Relaxed surfaces of ZrSeCl (Pmmn)

Miller indices refer to the conventional cell with roughly a = 3.7 Å, b = 5.3 Å, c = 7.4 Å. A slab's termination, or an adsorbate's site, needn't be the most stable one. Unless it was free, the lattice is the bulk crystal's, which may come from another functional.

A (001) slab (4 Cl, 4 Se and 4 Zr atoms), relaxed in r2SCAN+rVV10:
12
Lattice="3.6869 0 0 0 5.2754 0 0 0 27.691" pbc="T T F"
Cl 2.765 1.319 7.492
Se 0.922 3.957 8.98
Zr 0.922 1.319 9.309
Zr 2.765 3.957 10.971
Se 2.765 1.319 11.297
Cl 0.922 3.957 12.788
Cl 2.765 1.319 14.902
Se 0.922 3.957 16.394
Zr 0.922 1.319 16.72
Zr 2.765 3.957 18.382
Se 2.765 1.319 18.711
Cl 0.922 3.957 20.199
